Relaxed structures: C2/m CoGe(001) on Fm-3m Cu(110)

2 cells of CoGe(001) on 5 of Cu(110), with [110] along [1-11]; the film is strained by +4.5% and +0.8% in the plane and −1.3% along its normal. The learned potential PET-MAD placed the film on the substrate, for up to three pairs of terminations. DFT then relaxed up to 6 Å on each side of the interface, with the rest of the substrate held and the rest of the film rigid, and the same atoms of each slab alone.

The interface (24 Co, 50 Cu and 24 Ge atoms), relaxed in r2SCAN+rVV10:
98
Lattice="-5.0479 3.5694 0 -2.5239 -7.1388 0 0 0 38.4" pbc="T T F"
Cu -3.782 -5.356 6.534
Cu -6.306 -1.787 6.534
Cu -3.782 -1.787 6.534
Cu -1.258 -1.787 6.534
Cu -3.782 1.783 6.534
Cu -7.568 -3.571 7.67
Cu -5.044 -3.571 7.67
Cu -2.52 -3.571 7.67
Cu -5.044 -0.002 7.67
Cu -2.52 -0.002 7.67
Cu -3.781 -5.354 8.967
Cu -6.305 -1.784 8.967
Cu -3.781 -1.784 8.967
Cu -1.257 -1.784 8.967
Cu -3.781 1.785 8.967
Cu -5.047 -3.57 10.202
Cu -2.523 -3.57 10.202
Cu -5.046 0 10.202
Cu -2.523 0 10.202
Cu -5.046 3.569 10.202
Cu -3.786 -5.354 11.44
Cu -6.31 -1.785 11.44
Cu -3.786 -1.785 11.44
Cu -1.262 -1.785 11.44
Cu -3.786 1.785 11.44
Cu -7.564 -3.567 12.697
Cu -5.045 -3.558 12.726
Cu -2.523 -3.569 12.685
Cu -5.045 -0.012 12.717
Cu -2.529 -0.004 12.704
Cu -3.794 -5.356 13.925
Cu -1.251 -1.79 13.912
Cu -3.779 1.785 13.949
Cu -6.305 -1.788 13.976
Cu -3.788 -1.779 13.994
Cu -2.532 -3.577 15.133
Cu -7.558 -3.57 15.187
Cu -2.534 -0.014 15.207
Cu -5.021 -3.524 15.287
Cu -5.063 -0.038 15.271
Cu -3.806 -5.397 16.389
Cu -1.29 -1.786 16.357
Cu -3.758 1.779 16.395
Cu -6.322 -1.864 16.58
Cu -3.769 -1.667 16.656
Cu -2.564 -3.631 17.481
Cu -5.014 3.318 17.674
Cu -5.095 0.174 17.824
Cu -4.996 -3.483 17.901
Cu -2.61 0.232 17.87
Co -3.296 -5.474 18.725
Co -1.805 -1.855 18.703
Ge -4.044 -1.42 19.528
Ge -5.395 -5.02 19.674
Ge -1.839 -3.984 19.888
Ge -0.56 -0.418 20.063
Co -6.174 -2.649 20.19
Co -4.9 0.882 20.28
Co -3.401 -5.471 21.081
Co -2.165 -1.935 21.056
Co -5.756 -4.751 21.949
Co -4.481 -1.196 21.901
Ge -3.73 -3.403 22.108
Ge -2.465 0.165 22.107
Ge -6.606 -2.475 22.546
Ge -5.378 1.06 22.575
Co -3.795 -5.373 23.439
Co -2.543 -1.803 23.431
Ge -4.768 -1.094 24.29
Ge -3.506 2.475 24.29
Ge -2.613 -3.765 24.765
Ge -1.351 -0.196 24.765
Co -6.906 -2.4 24.976
Co -5.644 1.169 24.976
Co -4.191 -5.241 25.8
Co -2.93 -1.672 25.8
Co -5.266 -0.94 26.622
Co -4.004 2.629 26.622
Ge -4.51 -3.149 26.834
Ge -3.248 0.421 26.834
Ge -2.365 -5.811 27.259
Ge -1.103 -2.242 27.259
Co -4.628 -5.096 28.21
Co -3.366 -1.527 28.21
Ge -5.582 -0.846 28.964
Ge -4.32 2.723 28.964
Co -2.648 -5.723 29.59
Ge -3.381 -3.506 29.581
Co -1.386 -2.153 29.59
Ge -2.119 0.063 29.581
Co -4.978 -4.986 30.694
Co -3.716 -1.417 30.694
Co -6.216 -0.625 31.174
Co -4.954 2.944 31.174
Ge -5.542 -2.829 31.347
Ge -4.28 0.74 31.347
Ge -3.045 -5.542 31.917
Ge -1.783 -1.973 31.917

The strained slab of C2/m CoGe(001) alone (24 Co and 24 Ge atoms), relaxed in r2SCAN+rVV10:
48
Lattice="-5.0479 3.5694 0 -2.5239 -7.1388 0 0 0 26.88" pbc="T T F"
Co -3.337 -5.508 6.885
Co -2.076 -1.934 6.885
Ge -5.416 -4.893 7.671
Ge -1.732 -4.047 7.712
Ge -4.161 -1.337 7.672
Ge -0.467 -0.481 7.716
Co -6.186 -2.653 8.416
Co -4.92 0.913 8.418
Co -3.426 -5.513 9.131
Co -2.163 -1.945 9.13
Co -5.768 -4.754 10.015
Co -4.506 -1.188 10.016
Ge -3.764 -3.411 10.14
Ge -2.506 0.159 10.137
Ge -6.676 -2.49 10.673
Ge -5.414 1.079 10.673
Co -3.829 -5.38 11.511
Co -2.567 -1.81 11.511
Ge -4.804 -1.098 12.378
Ge -3.542 2.471 12.378
Ge -2.649 -3.77 12.853
Ge -1.387 -0.2 12.853
Co -6.942 -2.404 13.064
Co -5.68 1.165 13.064
Co -4.228 -5.246 13.888
Co -2.966 -1.676 13.888
Co -5.302 -0.945 14.71
Co -4.04 2.625 14.71
Ge -4.546 -3.153 14.922
Ge -3.284 0.416 14.922
Ge -2.401 -5.816 15.347
Ge -1.139 -2.246 15.347
Co -4.664 -5.101 16.298
Co -3.402 -1.531 16.298
Ge -5.618 -0.85 17.052
Ge -4.356 2.719 17.052
Co -2.684 -5.727 17.678
Ge -3.417 -3.511 17.669
Co -1.422 -2.158 17.678
Ge -2.155 0.059 17.669
Co -5.014 -4.99 18.782
Co -3.752 -1.421 18.782
Co -6.252 -0.629 19.262
Co -4.991 2.94 19.262
Ge -5.579 -2.834 19.435
Ge -4.316 0.736 19.435
Ge -3.081 -5.547 20.005
Ge -1.819 -1.977 20.005

The interface (24 Co, 50 Cu and 24 Ge atoms), relaxed in r2SCAN+rVV10:
98
Lattice="-5.0479 3.5694 0 -2.5239 -7.1388 0 0 0 40.32" pbc="T T F"
Cu -3.782 -5.356 7.332
Cu -6.306 -1.787 7.332
Cu -3.782 -1.787 7.332
Cu -1.258 -1.787 7.332
Cu -3.782 1.783 7.332
Cu -7.568 -3.571 8.467
Cu -5.044 -3.571 8.467
Cu -2.52 -3.571 8.467
Cu -5.044 -0.002 8.467
Cu -2.52 -0.002 8.467
Cu -3.781 -5.354 9.764
Cu -6.305 -1.784 9.764
Cu -3.781 -1.784 9.764
Cu -1.257 -1.784 9.764
Cu -3.781 1.785 9.764
Cu -5.047 -3.57 10.999
Cu -2.523 -3.57 10.999
Cu -5.046 0 10.999
Cu -2.523 0 10.999
Cu -5.046 3.569 10.999
Cu -3.786 -5.354 12.238
Cu -6.31 -1.785 12.238
Cu -3.786 -1.785 12.238
Cu -1.262 -1.785 12.238
Cu -3.786 1.785 12.238
Cu -2.531 -7.13 13.499
Cu -5.052 -3.563 13.501
Cu -2.524 -3.573 13.518
Cu -5.049 -0.004 13.491
Cu -2.529 -0.003 13.504
Cu -3.798 -5.342 14.746
Cu -3.801 1.796 14.735
Cu -6.315 -1.792 14.769
Cu -3.782 -1.796 14.762
Cu -1.264 -1.778 14.755
Cu -2.54 -7.121 16.015
Cu -5.056 -3.57 16.019
Cu -5.064 -0.014 15.964
Cu -2.547 0.009 16.002
Cu -2.505 -3.561 16.056
Cu -3.742 -5.31 17.238
Cu -3.827 1.783 17.204
Cu -6.327 -1.806 17.331
Cu -3.82 -1.827 17.294
Cu -1.299 -1.738 17.27
Cu -5.054 -0.005 18.37
Cu -2.567 -7.1 18.546
Cu -2.494 0.106 18.468
Cu -5.116 -3.827 18.572
Cu -2.54 -3.429 18.637
Ge -4.889 -1.96 19.906
Ge -3.838 1.427 19.933
Ge -1.518 -1.421 20.069
Ge -2.591 -5.072 20.379
Co -5.838 0.061 20.643
Co -6.641 -3.56 20.786
Co -3.125 -2.87 21.149
Co -1.798 0.651 21.057
Ge -4.664 -4.338 22.234
Co -5.287 -1.982 22.245
Co -4.106 1.385 22.248
Ge -3.221 -0.796 22.327
Ge -2.506 -7.058 22.855
Ge -6.227 0.181 22.879
Co -3.397 -2.777 23.607
Co -2.091 0.848 23.596
Ge -5.64 -2.06 24.557
Ge -4.362 1.535 24.571
Ge -3.48 -4.7 24.988
Ge -2.218 -1.13 24.988
Co -2.725 -6.904 25.199
Co -1.463 -3.334 25.199
Co -3.797 -2.606 26.023
Co -2.534 0.963 26.023
Co -6.133 -1.874 26.845
Co -4.871 1.695 26.845
Ge -5.377 -4.083 27.058
Ge -4.115 -0.514 27.058
Ge -1.96 -3.182 27.53
Ge -0.698 0.387 27.53
Co -4.209 -2.471 28.393
Co -2.947 1.098 28.393
Ge -6.428 -1.782 29.248
Ge -5.166 1.788 29.248
Ge -4.303 -4.428 29.764
Ge -3.041 -0.859 29.764
Co -2.277 -3.081 29.881
Co -1.015 0.488 29.881
Co -4.613 -2.339 30.793
Co -3.351 1.23 30.793
Co -1.89 -5.176 31.512
Co -0.628 -1.606 31.512
Ge -6.247 -3.805 32.082
Ge -4.985 -0.236 32.082
Ge -2.625 -2.947 32.215
Ge -1.363 0.622 32.215
Co -4.702 -2.321 33.033
Co -3.44 1.249 33.033

The strained slab of C2/m CoGe(001) alone (24 Co and 24 Ge atoms), relaxed in r2SCAN+rVV10:
48
Lattice="-5.0479 3.5694 0 -2.5239 -7.1388 0 0 0 26.88" pbc="T T F"
Ge -5.024 -2.284 6.871
Ge -3.766 1.277 6.87
Ge -2.487 -5.007 7.441
Ge -1.222 -1.433 7.44
Co -6.858 -3.644 7.676
Co -5.61 -0.071 7.669
Co -3.053 -2.841 8.084
Co -1.794 0.728 8.082
Ge -4.634 -4.326 9.219
Co -5.378 -2.103 9.209
Ge -3.362 -0.759 9.228
Co -4.123 1.457 9.209
Ge -7.497 -3.412 9.858
Ge -6.232 0.156 9.858
Co -3.389 -2.738 10.57
Co -2.126 0.838 10.57
Ge -5.64 -2.03 11.543
Ge -4.378 1.542 11.543
Ge -3.503 -4.686 11.96
Ge -2.241 -1.117 11.96
Co -2.748 -6.89 12.171
Co -1.486 -3.321 12.171
Co -3.82 -2.593 12.994
Co -2.558 0.977 12.994
Co -6.156 -1.861 13.817
Co -4.894 1.708 13.817
Ge -5.4 -4.07 14.029
Ge -4.138 -0.5 14.029
Ge -1.984 -3.169 14.501
Ge -0.722 0.401 14.501
Co -4.232 -2.458 15.365
Co -2.97 1.112 15.365
Ge -6.451 -1.768 16.22
Ge -5.189 1.801 16.22
Ge -4.327 -4.415 16.735
Ge -3.065 -0.845 16.735
Co -2.3 -3.068 16.853
Co -1.038 0.501 16.853
Co -4.636 -2.326 17.765
Co -3.374 1.244 17.765
Co -1.913 -5.162 18.483
Co -0.651 -1.593 18.483
Ge -6.27 -3.792 19.053
Ge -5.008 -0.223 19.053
Ge -2.648 -2.934 19.186
Ge -1.386 0.636 19.186
Co -4.725 -2.307 20.005
Co -3.463 1.262 20.005

The interface (24 Co, 50 Cu and 24 Ge atoms), relaxed in r2SCAN+rVV10:
98
Lattice="-5.0479 3.5694 0 -2.5239 -7.1388 0 0 0 40.32" pbc="T T F"
Cu -3.782 -5.356 7.279
Cu -6.306 -1.787 7.279
Cu -3.782 -1.787 7.279
Cu -1.258 -1.787 7.279
Cu -3.782 1.783 7.279
Cu -7.568 -3.571 8.414
Cu -5.044 -3.571 8.414
Cu -2.52 -3.571 8.414
Cu -5.044 -0.002 8.414
Cu -2.52 -0.002 8.414
Cu -3.781 -5.354 9.711
Cu -6.305 -1.784 9.711
Cu -3.781 -1.784 9.711
Cu -1.257 -1.784 9.711
Cu -3.781 1.785 9.711
Cu -5.047 -3.57 10.947
Cu -2.523 -3.57 10.947
Cu -5.046 0 10.947
Cu -2.523 0 10.947
Cu -5.046 3.569 10.947
Cu -3.786 -5.354 12.185
Cu -6.31 -1.785 12.185
Cu -3.786 -1.785 12.185
Cu -1.262 -1.785 12.185
Cu -3.786 1.785 12.185
Cu -5.05 -3.562 13.411
Cu -5.057 0.002 13.444
Cu -2.537 -3.553 13.475
Cu -2.52 -0.015 13.461
Cu -5.043 3.557 13.451
Cu -3.783 -5.362 14.67
Cu -6.34 -1.761 14.7
Cu -3.791 -1.758 14.727
Cu -1.265 -1.793 14.724
Cu -3.778 1.748 14.702
Cu -5.051 -3.561 15.818
Cu -5.042 3.526 15.939
Cu -5.079 -0.004 15.955
Cu -2.512 -0.022 16.017
Cu -2.541 -3.498 16.062
Cu -3.739 -5.365 17.115
Cu -6.337 -1.784 17.197
Cu -3.854 1.694 17.227
Cu -3.762 -1.708 17.359
Cu -1.293 -1.748 17.368
Cu -5.055 -3.633 18.127
Cu -7.48 -3.553 18.4
Cu -5.235 -0.074 18.431
Cu -2.364 0.28 18.601
Cu -2.675 -3.7 18.695
Co -5.723 -2.254 19.97
Ge -3.603 -1.095 20.008
Co -4.271 1.494 19.964
Ge -4.673 -4.624 20.173
Ge -6.296 0.018 20.644
Ge -0.111 -0.022 20.702
Co -3.508 -2.984 21.247
Co -2.344 0.515 21.253
Ge -5.855 -2.227 22.286
Ge -4.583 1.338 22.292
Ge -3.692 -4.93 22.717
Ge -2.467 -1.355 22.721
Co -1.695 -3.556 22.958
Co -0.479 -0.009 22.982
Co -4.041 -2.837 23.685
Co -2.782 0.751 23.694
Co -6.35 -2.09 24.579
Co -5.086 1.478 24.592
Ge -5.574 -4.314 24.769
Ge -4.31 -0.752 24.763
Ge -2.179 -3.401 25.247
Ge -0.917 0.168 25.247
Co -4.414 -2.704 26.103
Co -3.152 0.866 26.103
Ge -6.647 -1.998 26.96
Ge -5.385 1.572 26.96
Ge -4.493 -4.669 27.434
Ge -3.231 -1.1 27.434
Co -2.475 -3.304 27.646
Co -1.214 0.266 27.646
Co -4.802 -2.578 28.48
Co -3.54 0.992 28.48
Co -2.08 -5.408 29.282
Co -0.818 -1.839 29.282
Ge -6.366 -4.059 29.549
Ge -5.104 -0.489 29.549
Ge -2.958 -3.163 29.938
Ge -1.696 0.407 29.938
Co -5.229 -2.437 30.87
Co -3.967 1.133 30.87
Ge -2.504 -5.315 31.699
Ge -1.242 -1.745 31.699
Co -3.266 -3.059 32.197
Co -2.004 0.511 32.197
Ge -5.325 -4.376 32.393
Ge -4.063 -0.806 32.393
Co -5.766 -2.222 33.088
Co -4.504 1.348 33.088

The strained slab of C2/m CoGe(001) alone (24 Co and 24 Ge atoms), relaxed in r2SCAN+rVV10:
48
Lattice="-5.0479 3.5694 0 -2.5239 -7.1388 0 0 0 26.88" pbc="T T F"
Co -5.625 -2.316 6.961
Co -4.363 1.253 6.961
Ge -4.932 -4.535 7.061
Ge -3.671 -0.966 7.061
Ge -1.365 -3.631 7.393
Ge -0.103 -0.062 7.393
Co -3.532 -2.995 8.077
Co -2.271 0.574 8.077
Ge -5.969 -2.237 9.188
Ge -4.707 1.333 9.188
Ge -3.723 -4.921 9.528
Ge -2.461 -1.351 9.528
Co -1.738 -3.562 9.817
Co -0.476 0.007 9.817
Co -4.066 -2.821 10.511
Co -2.804 0.748 10.511
Co -6.359 -2.086 11.461
Co -5.097 1.484 11.461
Ge -5.576 -4.317 11.6
Ge -4.314 -0.748 11.6
Ge -2.186 -3.399 12.091
Ge -0.924 0.17 12.091
Co -4.421 -2.702 12.947
Co -3.159 0.867 12.947
Ge -6.655 -1.996 13.804
Ge -5.393 1.574 13.804
Ge -4.501 -4.667 14.279
Ge -3.239 -1.098 14.279
Co -2.483 -3.302 14.49
Co -1.221 0.268 14.49
Co -4.81 -2.576 15.324
Co -3.548 0.994 15.324
Co -2.088 -5.406 16.126
Co -0.826 -1.837 16.126
Ge -6.373 -4.057 16.394
Ge -5.111 -0.488 16.394
Ge -2.966 -3.161 16.782
Ge -1.704 0.409 16.782
Co -5.237 -2.435 17.714
Co -3.975 1.134 17.714
Ge -2.512 -5.313 18.543
Ge -1.25 -1.743 18.543
Co -3.274 -3.057 19.041
Co -2.012 0.513 19.041
Ge -5.333 -4.374 19.238
Ge -4.071 -0.804 19.238
Co -5.774 -2.22 19.932
Co -4.512 1.349 19.932
